Relaxed surfaces of Y2Zr2Sc2BeB11 (Pm)

Miller indices refer to the conventional cell with roughly a = 5.6 Å, b = 3.2 Å, c = 11.0 Å, beta = 90.0°. A slab's termination, or an adsorbate's site, needn't be the most stable one. Unless it was free, the lattice is the bulk crystal's, which may come from another functional.

A (001) slab (11 B, 1 Be, 2 Sc, 2 Y and 2 Zr atoms), relaxed in r2SCAN with the first 8 atoms held:
18
Lattice="3.2286 0 0 0 5.6188 0 0 0 26.2429" pbc="T T F"
Sc 1.614 2.79 11.317
Sc 0 5.597 11.323
B 1.614 0.912 13.088
B 0 1.853 13.087
B 0 3.729 13.1
B 1.614 4.66 13.08
Zr 1.614 2.773 14.846
Zr 0 5.612 14.854
Y 1.614 2.789 7.817
B 1.614 0.913 9.62
B 0 1.808 9.611
B 0 3.769 9.611
B 1.614 4.665 9.622
B 1.614 0.953 16.512
B 0 1.792 16.464
B 1.614 4.812 16.636
Be 0 3.694 16.793
Y 0 0.289 18.417

A (001) slab (11 B, 1 Be, 2 Sc, 2 Y and 2 Zr atoms), relaxed in r2SCAN with the first 6 atoms held:
18
Lattice="3.2286 0 0 0 5.6188 0 0 0 24.2888" pbc="T T F"
Sc 1.614 2.787 11.342
Sc 0 5.595 11.348
B 1.614 0.909 13.113
B 0 1.851 13.112
B 0 3.727 13.125
B 1.614 4.657 13.105
Y 1.614 2.787 7.701
Y 0 5.595 7.7
B 1.614 0.915 9.606
B 0 1.847 9.609
B 0 3.724 9.607
B 1.614 4.659 9.607
Zr 0 5.587 14.871
Zr 1.614 2.805 15.03
B 0 1.734 16.435
B 1.614 4.794 16.424
B 1.614 0.864 16.478
Be 0 3.757 16.79

A (11-3) slab (55 B, 5 Be, 10 Sc, 10 Y and 10 Zr atoms), relaxed in r2SCAN with the first 26 atoms held:
90
Lattice="6.4803 0 0 1.6527 13.8134 0 0 0 25.123" pbc="T T F"
B 3.277 12.267 10.713
B 6.511 12.255 10.717
B 3.246 2.929 10.805
Be 6.49 2.943 10.796
B 1.647 8.919 12.096
B 4.891 8.923 12.096
B 3.28 13.384 12.204
B 6.523 13.39 12.201
B 3.209 4.048 12.266
B 6.58 4.081 12.335
Y 3.249 6.798 12.534
Sc 1.659 11.418 12.536
Sc 4.897 11.422 12.532
Zr 1.649 2.118 12.614
Zr 4.864 2.103 12.607
Y 6.524 6.79 12.565
B 3.281 9.485 12.845
B 6.51 9.49 12.832
B 3.249 0.143 12.939
B 6.497 0.155 12.935
B 1.638 4.63 13.027
Be 4.881 4.645 13.019
B 3.283 10.624 14.319
B 6.518 10.62 14.318
B 3.262 1.279 14.424
B 6.499 1.272 14.427
Y 3.271 3.292 7.94
Y 6.473 3.298 7.917
B 1.64 5.5 7.938
B 4.88 5.503 7.943
B 3.321 0.457 7.999
B 6.39 0.496 8.016
Sc 1.646 8.055 8.11
Sc 4.887 8.053 8.116
B 3.271 9.98 8.055
B 6.511 9.953 8.059
Zr 3.272 12.515 8.156
Zr 6.515 12.482 8.191
B 3.259 6.044 8.395
B 6.505 6.039 8.409
Be 1.627 1.174 8.499
B 1.65 10.528 8.541
B 4.891 10.527 8.549
B 4.846 1.111 8.599
B 3.264 7.239 9.907
B 6.506 7.243 9.906
B 4.807 2.36 10.002
B 1.657 11.719 10.002
B 4.889 11.713 10
B 1.706 2.393 10.053
Y 4.865 5.04 10.347
Zr 3.248 0.43 10.406
Zr 6.481 0.421 10.406
Y 1.654 5.045 10.371
Sc 3.271 9.72 10.387
Sc 6.51 9.72 10.387
B 1.643 7.781 10.628
B 4.892 7.776 10.637
B 1.596 5.757 14.545
B 4.95 5.791 14.607
Sc 3.285 13.129 14.678
Sc 6.529 13.13 14.67
Zr 3.254 3.799 14.767
Zr 6.511 3.806 14.772
Y 1.638 8.541 14.836
Y 4.919 8.551 14.794
B 1.638 1.834 15.142
B 4.883 1.843 15.134
B 1.667 11.164 15.072
B 4.902 11.168 15.062
B 6.509 6.297 15.271
Be 3.268 6.354 15.339
B 1.667 12.396 16.468
B 4.909 12.409 16.46
B 1.644 2.999 16.578
B 4.883 2.996 16.585
B 6.465 7.462 16.771
Sc 3.261 0.997 16.98
Sc 6.496 0.992 16.981
B 3.381 7.555 17.021
B 3.289 12.996 16.987
B 6.528 12.99 16.983
B 3.276 3.605 17.135
B 6.498 3.579 17.137
Zr 1.626 5.396 17.085
Zr 4.912 5.462 17.099
Y 3.319 10.382 17.106
Y 6.503 10.374 17.099
B 4.944 7.973 17.25
Be 1.651 8.033 17.442

A (203) slab (55 B, 5 Be, 10 Sc, 10 Y and 10 Zr atoms), relaxed in r2SCAN with the first 27 atoms held:
90
Lattice="3.2286 0 0 0 27.6678 0 0 0 25.1523" pbc="T T F"
B 1.614 1.083 10.689
B 0 5.511 10.715
B 1.614 19.349 10.709
B 1.614 9.985 10.82
B 0 23.818 10.814
B 1.614 2.151 12.105
Be 0 15.975 12.118
B 0 6.644 12.21
B 1.614 20.482 12.197
B 1.614 11.12 12.302
B 0 24.971 12.305
Zr 1.614 4.677 12.517
Zr 0 18.523 12.545
Y 0 0.014 12.599
Sc 0 9.191 12.608
Y 1.614 13.804 12.583
Sc 1.614 23.031 12.607
B 0 2.69 12.807
B 1.614 7.227 12.936
B 1.614 16.629 12.916
B 0 21.057 12.943
B 0 11.696 13.041
B 1.614 25.531 13.047
Be 0 3.853 14.346
B 1.614 17.697 14.332
B 1.614 8.36 14.424
B 0 22.19 14.438
Be 0 12.552 7.624
B 1.614 26.424 7.878
Zr 1.614 1.353 8.027
B 0 3.178 8.002
Y 1.614 10.157 7.996
B 1.614 17.049 7.997
Y 0 24.127 8.031
Zr 0 15.193 8.059
B 0 21.481 8.146
Sc 0 5.785 8.155
B 1.614 7.575 8.167
Sc 1.614 19.643 8.159
B 0 26.901 8.151
B 1.614 13.24 8.362
B 1.614 3.78 8.549
B 0 17.64 8.562
B 0 8.175 8.692
B 1.614 22.063 8.664
Be 0 0.46 9.833
B 1.614 14.301 9.826
B 1.614 4.947 9.993
B 0 18.791 10.007
B 0 9.438 10.079
B 1.614 23.279 10.068
Y 0 12.096 10.26
Zr 0 2.996 10.376
Zr 1.614 16.823 10.358
Y 1.614 25.869 10.372
Sc 1.614 7.475 10.476
B 0 14.816 10.526
Sc 0 21.314 10.459
B 0 12.841 14.511
B 1.614 26.679 14.509
Zr 0 6.393 14.738
Sc 1.614 10.896 14.75
Zr 1.614 20.201 14.75
Y 1.614 1.74 14.784
Y 0 15.594 14.785
Sc 0 24.736 14.758
B 0 8.9 15.141
B 0 18.219 15.08
B 1.614 22.746 15.141
B 1.614 4.481 15.223
B 1.614 13.37 15.237
B 0 27.224 15.23
B 1.614 5.674 16.573
B 0 10.078 16.598
Be 0 19.484 16.633
B 1.614 23.95 16.591
B 1.614 14.568 16.732
B 0 0.771 16.754
Zr 1.614 8.098 16.973
Sc 0 12.552 17.033
Zr 0 21.988 16.991
Sc 1.614 26.421 17.034
B 0 6.303 17.132
B 1.614 10.646 17.087
B 0 24.516 17.083
B 1.614 1.306 17.216
Y 0 3.536 17.235
B 0 15.111 17.192
Y 1.614 17.302 17.205
B 1.614 20.251 17.174

A (113) slab (55 B, 5 Be, 10 Sc, 10 Y and 10 Zr atoms), relaxed in r2SCAN with the first 26 atoms held:
90
Lattice="6.4803 0 0 -1.6568 13.8149 0 0 0 25.147" pbc="T T F"
B -0.032 6.606 10.734
B 3.201 6.599 10.724
B 1.591 2.134 10.829
B 4.843 2.12 10.827
B 1.66 9.912 12.145
B 4.769 9.97 12.095
B -0.029 5.457 12.201
B 3.214 5.462 12.207
B 1.6 0.994 12.308
B 4.845 0.994 12.312
Zr 1.601 7.428 12.546
Zr 4.815 7.431 12.529
Sc -0.021 2.927 12.615
Sc 3.221 2.922 12.613
Y -0.062 12.13 12.598
Y 3.213 12.098 12.598
B 1.593 4.897 12.947
Be -0.039 9.398 12.868
B 3.198 9.387 12.856
B 3.235 0.418 13.05
B 4.84 4.904 12.957
B -0.017 0.432 13.052
B 3.161 8.268 14.318
B 1.605 3.76 14.43
B 4.843 3.755 14.424
B 0.051 8.21 14.367
B -1.569 13.417 7.87
B 1.432 13.402 7.875
Y 1.593 1.831 8.017
Y 4.832 1.844 7.999
B -0.041 8.922 8.014
B 3.2 8.913 7.995
Zr 1.561 10.791 8.069
Zr 4.829 10.792 8.069
Be 3.177 12.862 8.128
B 1.59 4.477 8.16
B 4.83 4.474 8.155
Sc -0.034 6.304 8.17
Sc 3.208 6.304 8.169
B -0.071 12.849 8.409
B 4.813 8.328 8.548
B 1.589 8.335 8.566
B -0.025 3.888 8.677
B 3.208 3.892 8.677
B -0.111 11.641 9.845
B 3.26 11.58 9.82
B 1.584 7.149 9.996
B 4.825 7.15 9.996
B -0.023 2.664 10.081
B 3.212 2.668 10.08
Y 3.223 0.061 10.346
Y 6.453 0.026 10.357
Zr -0.048 9.122 10.366
Zr 3.21 9.104 10.384
Sc 1.591 4.631 10.475
Sc 4.833 4.628 10.472
Be 1.588 11.113 10.615
B 4.798 11.089 10.578
B 1.577 13.103 14.514
B 4.814 13.105 14.514
Zr -0.003 5.74 14.724
Sc 1.61 1.223 14.758
Sc 4.849 1.229 14.758
Zr 3.207 5.742 14.769
Y 1.595 10.344 14.79
Y 4.812 10.378 14.776
B -0.016 3.226 15.135
B 1.596 7.701 15.105
B 3.234 3.237 15.16
Be 4.832 7.72 15.176
B -0.036 12.563 15.235
B 3.193 12.569 15.243
B 1.547 6.491 16.535
B -0.003 2.023 16.608
B 3.232 2.032 16.608
B 4.942 6.415 16.687
B -0.038 11.377 16.736
B 3.202 11.381 16.74
Zr 1.575 3.973 16.933
Zr 4.9 3.97 16.959
Sc 1.576 13.375 17.035
Sc 4.821 13.367 17.03
B 1.615 1.471 17.082
B 4.852 1.471 17.083
B 0.018 5.862 17.109
Y -0.009 8.612 17.229
Y 3.196 8.724 17.232
B 1.574 10.838 17.202
B 4.834 10.822 17.201
Be 3.227 5.939 17.297
